Relaxed structures from a DFT study of these cases:
- Si in place of one Ta atom 0.6 Å below the N-terminated ε-TaN(10-11) surface
- Si in place of one Ta atom 0.9 Å below the N-terminated ε-TaN(10-11) surface
- Si in place of one Ta atom 3.3 Å below the N-terminated ε-TaN(10-11) surface
- Si in place of one Ta atom 3.7 Å below the N-terminated ε-TaN(10-11) surface

They can include metastable forms, forms that only their symmetry keeps from distorting, and reference structures, such as a clean host or a free molecule. Many lattices were held, and may come from another functional. Learned potentials proposed many of the starting structures, and made any amorphous part.

A slab (45 N, 1 Si and 44 Ta atoms), relaxed in rev-vdW-DF2 with the first 33 atoms held:
90
Lattice="9.488 0 0 -3.4012 8.8574 0 0 0 25.2" pbc="T T F"
N 0.359 2.33 5.5
N 5.551 5.282 5.5
N 1.255 8.235 5.5
Ta 6.535 0.306 6.053
Ta 2.239 3.258 6.053
Ta -2.057 6.211 6.053
Ta 0.359 0.523 6.462
N 7.238 2.316 6.462
Ta 5.551 3.475 6.462
N 2.942 5.268 6.462
Ta 1.254 6.428 6.462
N -1.355 8.221 6.462
Ta 3.671 0.74 6.87
Ta -0.625 3.692 6.87
Ta 4.566 6.645 6.87
N 3.864 2.828 7.423
N -0.433 5.78 7.423
N 4.759 8.732 7.423
N 5.551 0.68 7.949
N 1.254 3.633 7.949
N 6.446 6.585 7.949
Ta 7.431 1.608 8.502
Ta 3.134 4.561 8.502
Ta -1.162 7.513 8.502
N 2.942 0.666 8.91
Ta 1.254 1.825 8.91
N -1.355 3.619 8.91
Ta 6.446 4.778 8.91
N 3.837 6.571 8.91
Ta 2.15 7.73 8.91
Ta 4.566 2.043 9.318
Ta 0.27 4.995 9.318
Ta 5.462 7.948 9.318
N -0.431 1.177 9.876
N 4.765 4.132 9.882
N 0.467 7.084 9.875
N 6.442 1.979 10.408
N 2.152 4.936 10.402
N -2.148 7.884 10.404
Ta 8.319 2.914 10.947
Ta -0.265 8.821 10.947
Ta 4.04 5.868 10.96
Ta 2.152 3.127 11.346
Ta 6.452 0.17 11.357
N 3.838 1.972 11.361
N -0.465 4.93 11.355
Ta -2.15 6.083 11.374
N 4.738 7.872 11.383
Ta 0.27 0.391 11.772
Ta 5.463 3.357 11.792
Ta 1.172 6.304 11.77
N 0.463 2.484 12.3
N 1.365 8.391 12.317
N 5.664 5.433 12.35
N 2.154 0.34 12.837
N 3.052 6.244 12.848
N 7.342 3.283 12.851
Ta 4.033 1.269 13.404
Ta -0.274 4.21 13.396
Ta 4.948 7.155 13.458
N 9.037 0.304 13.817
Ta 7.349 1.472 13.802
N 4.721 3.274 13.824
Ta 3.03 4.431 13.785
N 0.426 6.221 13.794
Ta -1.242 7.397 13.811
Ta 1.156 1.704 14.201
Ta 2.054 7.593 14.233
Ta 6.356 4.655 14.292
N 1.336 3.798 14.734
N 5.648 0.834 14.751
N 6.609 6.726 14.903
N -1.238 4.502 15.245
N 3.022 1.629 15.257
N 3.95 7.506 15.338
Ta 4.883 2.65 15.916
Ta 0.601 5.593 15.852
Ta 5.854 8.616 15.895
Ta 8.128 2.7 16.192
N 5.439 4.586 16.215
Ta 3.793 5.619 16.205
Ta -0.396 8.684 16.191
N 0.413 1.71 16.25
N 1.318 7.586 16.295
Ta 2.039 3.099 16.545
Si -1.866 6.396 16.533
Ta 6.354 0.15 16.559
N 6.477 2.044 17.116
N 2.143 4.968 17.142
N -2.067 8.077 17.121

A slab (45 N, 1 Si and 44 Ta atoms), relaxed in rev-vdW-DF2 with the first 33 atoms held:
90
Lattice="9.488 0 0 -3.4012 8.8574 0 0 0 25.2" pbc="T T F"
N 0.359 2.33 5.5
N 5.551 5.282 5.5
N 1.255 8.235 5.5
Ta 6.535 0.306 6.053
Ta 2.239 3.258 6.053
Ta -2.057 6.211 6.053
Ta 0.359 0.523 6.462
N 7.238 2.316 6.462
Ta 5.551 3.475 6.462
N 2.942 5.268 6.462
Ta 1.254 6.428 6.462
N -1.355 8.221 6.462
Ta 3.671 0.74 6.87
Ta -0.625 3.692 6.87
Ta 4.566 6.645 6.87
N 3.864 2.828 7.423
N -0.433 5.78 7.423
N 4.759 8.732 7.423
N 5.551 0.68 7.949
N 1.254 3.633 7.949
N 6.446 6.585 7.949
Ta 7.431 1.608 8.502
Ta 3.134 4.561 8.502
Ta -1.162 7.513 8.502
N 2.942 0.666 8.91
Ta 1.254 1.825 8.91
N -1.355 3.619 8.91
Ta 6.446 4.778 8.91
N 3.837 6.571 8.91
Ta 2.15 7.73 8.91
Ta 4.566 2.043 9.318
Ta 0.27 4.995 9.318
Ta 5.462 7.948 9.318
N -0.43 1.181 9.877
N 4.762 4.13 9.879
N 0.466 7.083 9.877
N 6.446 1.982 10.408
N 2.149 4.93 10.404
N -2.147 7.886 10.405
Ta 4.027 5.865 10.946
Ta -0.262 8.824 10.948
Ta 8.329 2.916 10.953
Ta 6.452 0.177 11.359
N 3.835 1.975 11.374
Ta 2.149 3.131 11.368
N -0.457 4.923 11.376
Ta -2.145 6.077 11.351
N 4.734 7.878 11.364
Ta 0.272 0.403 11.773
Ta 5.459 3.342 11.777
Ta 1.172 6.302 11.77
N 0.464 2.494 12.339
N 5.652 5.437 12.31
N 1.366 8.4 12.322
N 2.163 0.345 12.84
N 7.35 3.289 12.847
N 3.046 6.244 12.849
Ta 4.038 1.265 13.435
Ta -0.269 4.227 13.439
Ta 4.925 7.166 13.401
N 9.05 0.303 13.82
Ta 7.377 1.491 13.825
N 4.727 3.269 13.824
Ta 3.039 4.436 13.824
N 0.443 6.216 13.792
Ta -1.221 7.396 13.779
Ta 1.181 1.678 14.236
Ta 6.34 4.635 14.197
Ta 2.061 7.622 14.225
N 6.549 6.72 14.717
N 5.673 0.863 14.772
N 1.341 3.774 14.778
N 3.061 1.564 15.337
N 3.944 7.522 15.293
N -1.271 4.697 15.587
Ta 0.753 5.593 15.848
Ta 4.969 2.678 15.907
Ta 5.842 8.533 15.874
Ta 8.217 2.676 16.249
Ta 3.842 5.691 16.24
Ta -0.478 8.505 16.211
N 0.489 1.59 16.322
N 5.664 4.804 16.302
Si 7.07 5.977 16.285
N 1.331 7.58 16.286
Ta 6.4 0.151 16.562
Ta 2.107 3.062 16.567
N 6.552 2.071 17.117
N -2.07 7.514 17.052
N 2.223 4.977 17.151

A slab (45 N, 1 Si and 44 Ta atoms), relaxed in rev-vdW-DF2 with the first 33 atoms held:
90
Lattice="9.488 0 0 -3.4012 8.8574 0 0 0 25.2" pbc="T T F"
N 0.359 2.33 5.5
N 5.551 5.282 5.5
N 1.255 8.235 5.5
Ta 6.535 0.306 6.053
Ta 2.239 3.258 6.053
Ta -2.057 6.211 6.053
Ta 0.359 0.523 6.462
N 7.238 2.316 6.462
Ta 5.551 3.475 6.462
N 2.942 5.268 6.462
Ta 1.254 6.428 6.462
N -1.355 8.221 6.462
Ta 3.671 0.74 6.87
Ta -0.625 3.692 6.87
Ta 4.566 6.645 6.87
N 3.864 2.828 7.423
N -0.433 5.78 7.423
N 4.759 8.732 7.423
N 5.551 0.68 7.949
N 1.254 3.633 7.949
N 6.446 6.585 7.949
Ta 7.431 1.608 8.502
Ta 3.134 4.561 8.502
Ta -1.162 7.513 8.502
N 2.942 0.666 8.91
Ta 1.254 1.825 8.91
N -1.355 3.619 8.91
Ta 6.446 4.778 8.91
N 3.837 6.571 8.91
Ta 2.15 7.73 8.91
Ta 4.566 2.043 9.318
Ta 0.27 4.995 9.318
Ta 5.462 7.948 9.318
N -0.429 1.179 9.878
N 4.764 4.131 9.88
N 0.466 7.084 9.877
N 6.446 1.983 10.406
N 2.151 4.931 10.404
N -2.148 7.886 10.403
Ta -0.265 8.824 10.948
Ta 8.329 2.916 10.952
Ta 4.033 5.868 10.952
Ta 6.449 0.177 11.356
N 3.838 1.972 11.371
Ta 2.156 3.127 11.362
N -0.455 4.922 11.368
Ta -2.145 6.077 11.356
N 4.733 7.878 11.369
Ta 0.272 0.399 11.776
Ta 5.463 3.346 11.783
Ta 1.171 6.301 11.772
N 0.473 2.484 12.324
N 5.655 5.437 12.327
N 1.361 8.396 12.312
N 2.152 0.339 12.85
N 7.352 3.292 12.849
N 3.05 6.241 12.849
Ta 4.031 1.25 13.433
Ta -0.248 4.213 13.42
Ta 4.917 7.17 13.426
Ta -1.258 7.361 13.737
N 9.025 0.32 13.815
Ta 7.349 1.483 13.811
N 4.741 3.257 13.818
Ta 3.062 4.424 13.806
N 0.443 6.22 13.804
Ta 1.165 1.686 14.239
Ta 6.366 4.652 14.238
Ta 2.053 7.619 14.216
N 6.555 6.757 14.749
N 5.654 0.842 14.757
N 1.373 3.782 14.757
N -1.233 4.548 15.307
N 3.922 7.501 15.311
N 3.071 1.435 15.469
Ta 4.958 2.674 15.883
Ta 0.642 5.625 15.873
Ta 5.879 8.567 15.884
Si -0.461 8.462 15.956
Ta 8.139 2.695 16.228
Ta 3.901 5.65 16.225
N 0.406 1.713 16.276
N 5.656 4.649 16.28
N 1.172 7.749 16.303
Ta 2.09 3.103 16.545
Ta -2.128 6.122 16.527
Ta 6.367 0.117 16.554
N -1.846 8.049 16.993
N 6.466 1.995 17.144
N 2.217 5.019 17.096

A slab (45 N, 1 Si and 44 Ta atoms), relaxed in rev-vdW-DF2 with the first 33 atoms held:
90
Lattice="9.488 0 0 -3.4012 8.8574 0 0 0 25.2" pbc="T T F"
N 0.359 2.33 5.5
N 5.551 5.282 5.5
N 1.255 8.235 5.5
Ta 6.535 0.306 6.053
Ta 2.239 3.258 6.053
Ta -2.057 6.211 6.053
Ta 0.359 0.523 6.462
N 7.238 2.316 6.462
Ta 5.551 3.475 6.462
N 2.942 5.268 6.462
Ta 1.254 6.428 6.462
N -1.355 8.221 6.462
Ta 3.671 0.74 6.87
Ta -0.625 3.692 6.87
Ta 4.566 6.645 6.87
N 3.864 2.828 7.423
N -0.433 5.78 7.423
N 4.759 8.732 7.423
N 5.551 0.68 7.949
N 1.254 3.633 7.949
N 6.446 6.585 7.949
Ta 7.431 1.608 8.502
Ta 3.134 4.561 8.502
Ta -1.162 7.513 8.502
N 2.942 0.666 8.91
Ta 1.254 1.825 8.91
N -1.355 3.619 8.91
Ta 6.446 4.778 8.91
N 3.837 6.571 8.91
Ta 2.15 7.73 8.91
Ta 4.566 2.043 9.318
Ta 0.27 4.995 9.318
Ta 5.462 7.948 9.318
N -0.429 1.178 9.877
N 4.763 4.132 9.879
N 0.466 7.084 9.882
N 6.446 1.982 10.404
N 2.15 4.933 10.405
N -2.147 7.886 10.403
Ta 8.332 2.915 10.948
Ta 4.029 5.869 10.953
Ta -0.268 8.823 10.951
Ta 6.449 0.178 11.356
N 3.837 1.972 11.371
Ta 2.155 3.127 11.36
N -0.453 4.921 11.368
Ta -2.141 6.079 11.356
N 4.732 7.879 11.37
Ta 0.275 0.397 11.775
Ta 5.465 3.348 11.774
Ta 1.169 6.298 11.778
N 0.475 2.483 12.329
N 5.654 5.442 12.32
N 1.364 8.396 12.32
N 7.357 3.29 12.84
N 2.153 0.34 12.859
N 3.048 6.242 12.858
Ta 4.036 1.265 13.425
Ta -0.246 4.209 13.419
Ta 4.925 7.169 13.424
N 9.039 0.309 13.8
Ta 7.363 1.483 13.805
N 4.744 3.262 13.808
Ta 3.054 4.425 13.816
N 0.442 6.218 13.821
Ta -1.264 7.358 13.766
Ta 1.149 1.681 14.242
Ta 6.375 4.649 14.211
Ta 2.057 7.615 14.226
N 5.67 0.851 14.742
N 1.363 3.78 14.769
N 6.545 6.753 14.758
N -1.238 4.54 15.288
N 3.912 7.499 15.339
N 3.117 1.489 15.446
Si -0.24 8.526 15.774
Ta 4.961 2.694 15.873
Ta 0.603 5.597 15.902
Ta 5.735 8.602 15.967
Ta 8.167 2.71 16.213
Ta 3.863 5.623 16.232
N 0.429 1.657 16.301
N 5.646 4.648 16.286
N 1.254 7.735 16.305
Ta 6.379 0.189 16.554
Ta 2.083 3.108 16.555
Ta -2.308 6.069 16.553
N 6.482 2.06 17.142
N 2.197 5.027 17.12
N 6.243 7.477 17.466

A slab (45 N, 1 Si and 44 Ta atoms), relaxed in rev-vdW-DF2 with the first 33 atoms held:
90
Lattice="9.488 0 0 -3.4012 8.8574 0 0 0 25.2" pbc="T T F"
N 0.359 2.33 5.5
N 5.551 5.282 5.5
N 1.255 8.235 5.5
Ta 6.535 0.306 6.053
Ta 2.239 3.258 6.053
Ta -2.057 6.211 6.053
Ta 0.359 0.523 6.462
N 7.238 2.316 6.462
Ta 5.551 3.475 6.462
N 2.942 5.268 6.462
Ta 1.254 6.428 6.462
N -1.355 8.221 6.462
Ta 3.671 0.74 6.87
Ta -0.625 3.692 6.87
Ta 4.566 6.645 6.87
N 3.864 2.828 7.423
N -0.433 5.78 7.423
N 4.759 8.732 7.423
N 5.551 0.68 7.949
N 1.254 3.633 7.949
N 6.446 6.585 7.949
Ta 7.431 1.608 8.502
Ta 3.134 4.561 8.502
Ta -1.162 7.513 8.502
N 2.942 0.666 8.91
Ta 1.254 1.825 8.91
N -1.355 3.619 8.91
Ta 6.446 4.778 8.91
N 3.837 6.571 8.91
Ta 2.15 7.73 8.91
Ta 4.566 2.043 9.318
Ta 0.27 4.995 9.318
Ta 5.462 7.948 9.318
N -0.424 1.177 9.876
N 4.757 4.13 9.88
N 0.467 7.083 9.866
N 6.448 1.983 10.406
N 2.147 4.936 10.405
N -2.144 7.873 10.415
Ta 8.342 2.914 10.949
Ta 4.024 5.871 10.954
Ta -0.261 8.808 10.954
Ta -2.163 6.054 11.3
Ta 6.45 0.179 11.36
N 3.833 1.961 11.38
Ta 2.16 3.13 11.359
N -0.465 4.94 11.366
N 4.731 7.881 11.36
Ta 0.28 0.387 11.775
Ta 5.465 3.353 11.778
Ta 1.156 6.321 11.768
N 0.488 2.479 12.321
N 5.672 5.454 12.309
N 1.367 8.405 12.327
N 7.359 3.291 12.835
N 3.038 6.264 12.852
N 2.17 0.133 12.952
Ta 4.048 1.272 13.433
Ta -0.255 4.237 13.405
Ta 4.95 7.188 13.404
N 9.064 0.332 13.811
Ta 7.381 1.49 13.799
N 4.749 3.289 13.812
Ta 3.065 4.454 13.798
N 0.237 6.378 13.791
Si -1.07 7.607 14.149
Ta 1.185 1.716 14.227
Ta 6.39 4.669 14.199
Ta 2.072 7.63 14.23
N 6.815 6.816 14.592
N 1.368 3.84 14.742
N 5.683 0.865 14.756
N 3.06 1.641 15.303
N -1.234 4.594 15.281
N 3.992 7.533 15.289
Ta 4.976 2.689 15.881
Ta 0.662 5.636 15.888
Ta 5.898 8.588 15.883
Ta 8.206 2.753 16.211
Ta 3.905 5.7 16.218
N 0.461 1.723 16.285
N 5.665 4.702 16.255
N 1.368 7.614 16.295
Ta -0.352 8.679 16.308
Ta 6.424 0.169 16.545
Ta 2.102 3.136 16.54
Ta -2.202 6.085 16.532
N 6.56 2.076 17.104
N 2.243 5.033 17.105
N -2.041 7.968 17.124

A slab (45 N, 1 Si and 44 Ta atoms), relaxed in rev-vdW-DF2 with the first 33 atoms held:
90
Lattice="9.488 0 0 -3.4012 8.8574 0 0 0 25.2" pbc="T T F"
N 0.359 2.33 5.5
N 5.551 5.282 5.5
N 1.255 8.235 5.5
Ta 6.535 0.306 6.053
Ta 2.239 3.258 6.053
Ta -2.057 6.211 6.053
Ta 0.359 0.523 6.462
N 7.238 2.316 6.462
Ta 5.551 3.475 6.462
N 2.942 5.268 6.462
Ta 1.254 6.428 6.462
N -1.355 8.221 6.462
Ta 3.671 0.74 6.87
Ta -0.625 3.692 6.87
Ta 4.566 6.645 6.87
N 3.864 2.828 7.423
N -0.433 5.78 7.423
N 4.759 8.732 7.423
N 5.551 0.68 7.949
N 1.254 3.633 7.949
N 6.446 6.585 7.949
Ta 7.431 1.608 8.502
Ta 3.134 4.561 8.502
Ta -1.162 7.513 8.502
N 2.942 0.666 8.91
Ta 1.254 1.825 8.91
N -1.355 3.619 8.91
Ta 6.446 4.778 8.91
N 3.837 6.571 8.91
Ta 2.15 7.73 8.91
Ta 4.566 2.043 9.318
Ta 0.27 4.995 9.318
Ta 5.462 7.948 9.318
N -0.427 1.174 9.879
N 4.762 4.129 9.877
N 0.464 7.087 9.88
N 6.447 1.971 10.411
N 2.145 4.932 10.4
N -2.143 7.882 10.405
Ta 8.325 2.906 10.948
Ta 4.029 5.858 10.947
Ta -0.252 8.846 10.957
N 3.836 1.97 11.317
Ta 2.167 3.118 11.348
Ta 6.439 0.178 11.374
N -0.462 4.915 11.364
Ta -2.146 6.072 11.357
N 4.731 7.877 11.363
Ta 0.289 0.388 11.776
Ta 5.422 3.305 11.798
Ta 1.16 6.302 11.781
N 0.475 2.472 12.312
N 5.654 5.424 12.311
N 1.332 8.453 12.392
N 7.339 3.262 12.837
N 3.049 6.228 12.837
N 2.238 0.342 12.891
Ta -0.262 4.193 13.412
Ta 4.931 7.161 13.406
N 9.034 0.294 13.804
Si 3.872 0.69 13.76
Ta 7.337 1.448 13.784
N 4.752 3.265 13.802
Ta 3.074 4.405 13.785
N 0.437 6.175 13.822
Ta -1.248 7.336 13.819
Ta 1.141 1.682 14.219
Ta 6.353 4.63 14.208
Ta 2.073 7.527 14.246
N 5.58 0.809 14.67
N 1.374 3.758 14.739
N 6.545 6.717 14.761
N 3.079 1.525 15.184
N -1.255 4.513 15.303
N 3.943 7.482 15.297
Ta 4.938 2.639 15.826
Ta 0.65 5.554 15.904
Ta 5.836 8.523 15.888
Ta 8.166 2.65 16.202
Ta 3.873 5.622 16.223
N 0.448 1.649 16.272
N 5.621 4.605 16.276
N 1.339 7.549 16.316
Ta -0.432 8.549 16.26
Ta 6.358 0.117 16.526
Ta 2.124 3.036 16.509
Ta -2.224 5.999 16.552
N 6.496 2.008 17.077
N 2.229 4.919 17.119
N -2.093 7.899 17.127

A slab (45 N, 1 Si and 44 Ta atoms), relaxed in rev-vdW-DF2 with the first 33 atoms held:
90
Lattice="9.488 0 0 -3.4012 8.8574 0 0 0 25.2" pbc="T T F"
N 0.359 2.33 5.5
N 5.551 5.282 5.5
N 1.255 8.235 5.5
Ta 6.535 0.306 6.053
Ta 2.239 3.258 6.053
Ta -2.057 6.211 6.053
Ta 0.359 0.523 6.462
N 7.238 2.316 6.462
Ta 5.551 3.475 6.462
N 2.942 5.268 6.462
Ta 1.254 6.428 6.462
N -1.355 8.221 6.462
Ta 3.671 0.74 6.87
Ta -0.625 3.692 6.87
Ta 4.566 6.645 6.87
N 3.864 2.828 7.423
N -0.433 5.78 7.423
N 4.759 8.732 7.423
N 5.551 0.68 7.949
N 1.254 3.633 7.949
N 6.446 6.585 7.949
Ta 7.431 1.608 8.502
Ta 3.134 4.561 8.502
Ta -1.162 7.513 8.502
N 2.942 0.666 8.91
Ta 1.254 1.825 8.91
N -1.355 3.619 8.91
Ta 6.446 4.778 8.91
N 3.837 6.571 8.91
Ta 2.15 7.73 8.91
Ta 4.566 2.043 9.318
Ta 0.27 4.995 9.318
Ta 5.462 7.948 9.318
N -0.43 1.179 9.872
N 4.759 4.124 9.872
N 0.468 7.078 9.869
N 6.441 1.974 10.402
N 2.149 4.937 10.394
N -2.141 7.891 10.399
Ta 8.323 2.917 10.944
Ta 4.034 5.866 10.948
Ta -0.24 8.811 10.967
Ta 2.136 3.145 11.35
Ta 6.444 0.168 11.364
N -0.47 4.931 11.36
Ta -2.151 6.089 11.359
N 4.739 7.875 11.358
N 3.839 1.957 11.468
Ta 0.286 0.402 11.765
Ta 5.483 3.35 11.758
Ta 1.171 6.308 11.77
N 0.447 2.501 12.304
N 5.654 5.435 12.327
N 1.364 8.372 12.298
N 7.339 3.283 12.843
N 3.047 6.259 12.84
N 2.216 0.39 12.864
Si 3.591 1.702 13.324
Ta -0.276 4.233 13.407
Ta 4.927 7.176 13.409
N 9.051 0.307 13.8
Ta 7.365 1.468 13.805
N 4.684 3.162 13.76
Ta 3.042 4.45 13.785
N 0.43 6.239 13.811
Ta -1.244 7.397 13.807
Ta 1.117 1.722 14.212
Ta 6.335 4.618 14.219
Ta 2.043 7.664 14.189
N 1.346 3.824 14.744
N 6.553 6.725 14.74
N 5.692 0.834 14.767
N 3.075 1.587 15.143
N -1.26 4.544 15.293
N 3.936 7.509 15.285
Ta 4.969 2.602 15.861
Ta 0.649 5.605 15.88
Ta 5.867 8.535 15.883
Ta 8.195 2.686 16.215
Ta 3.902 5.655 16.205
N 1.31 7.601 16.246
Ta -0.423 8.632 16.19
N 0.48 1.673 16.28
N 5.628 4.609 16.28
Ta 6.378 0.122 16.548
Ta 2.115 3.094 16.506
Ta -2.219 6.035 16.543
N 6.542 2.027 17.105
N 2.246 4.981 17.094
N -2.059 7.928 17.11

A slab (45 N, 1 Si and 44 Ta atoms), relaxed in rev-vdW-DF2 with the first 33 atoms held:
90
Lattice="9.488 0 0 -3.4012 8.8574 0 0 0 25.2" pbc="T T F"
N 0.359 2.33 5.5
N 5.551 5.282 5.5
N 1.255 8.235 5.5
Ta 6.535 0.306 6.053
Ta 2.239 3.258 6.053
Ta -2.057 6.211 6.053
Ta 0.359 0.523 6.462
N 7.238 2.316 6.462
Ta 5.551 3.475 6.462
N 2.942 5.268 6.462
Ta 1.254 6.428 6.462
N -1.355 8.221 6.462
Ta 3.671 0.74 6.87
Ta -0.625 3.692 6.87
Ta 4.566 6.645 6.87
N 3.864 2.828 7.423
N -0.433 5.78 7.423
N 4.759 8.732 7.423
N 5.551 0.68 7.949
N 1.254 3.633 7.949
N 6.446 6.585 7.949
Ta 7.431 1.608 8.502
Ta 3.134 4.561 8.502
Ta -1.162 7.513 8.502
N 2.942 0.666 8.91
Ta 1.254 1.825 8.91
N -1.355 3.619 8.91
Ta 6.446 4.778 8.91
N 3.837 6.571 8.91
Ta 2.15 7.73 8.91
Ta 4.566 2.043 9.318
Ta 0.27 4.995 9.318
Ta 5.462 7.948 9.318
N -0.434 1.182 9.867
N 4.761 4.125 9.877
N 0.469 7.079 9.872
N 6.443 1.976 10.405
N 2.152 4.941 10.398
N -2.148 7.885 10.395
Ta 8.327 2.921 10.943
Ta 4.032 5.863 10.952
Ta -0.249 8.812 10.966
Ta 2.146 3.146 11.35
Ta 6.439 0.171 11.367
N -0.459 4.935 11.359
Ta -2.145 6.085 11.356
N 4.728 7.871 11.354
N 3.845 1.954 11.474
Ta 0.266 0.393 11.754
Ta 5.493 3.354 11.77
Ta 1.178 6.312 11.778
N 0.461 2.508 12.289
N 5.661 5.438 12.324
N 1.361 8.381 12.3
N 2.125 0.332 12.781
N 7.357 3.29 12.84
N 3.052 6.248 12.859
Si 3.637 1.68 13.325
Ta -0.256 4.239 13.407
Ta 4.928 7.174 13.402
N 9.06 0.311 13.8
Ta 7.376 1.481 13.814
N 4.745 3.181 13.801
Ta 3.06 4.424 13.814
N 0.443 6.255 13.815
Ta -1.242 7.409 13.791
Ta 1.177 1.71 14.176
Ta 6.366 4.633 14.213
Ta 2.044 7.687 14.201
N 1.339 3.818 14.747
N 6.57 6.738 14.738
N 5.732 0.849 14.839
N -1.23 4.567 15.296
N 3.947 7.502 15.263
Ta 5.062 2.566 15.884
Ta 0.683 5.616 15.865
Ta 5.883 8.539 15.859
N 0.483 1.666 16.22
Ta 8.233 2.706 16.2
Ta 3.925 5.669 16.203
Ta -0.4 8.705 16.243
N 5.652 4.582 16.275
N 1.332 7.636 16.264
Ta -2.189 6.061 16.544
Ta 6.492 0.084 16.584
Ta 2.111 2.999 16.554
N 3.55 1.695 17.018
N 6.624 1.988 17.146
N 2.295 4.947 17.064
N -2.015 7.948 17.107
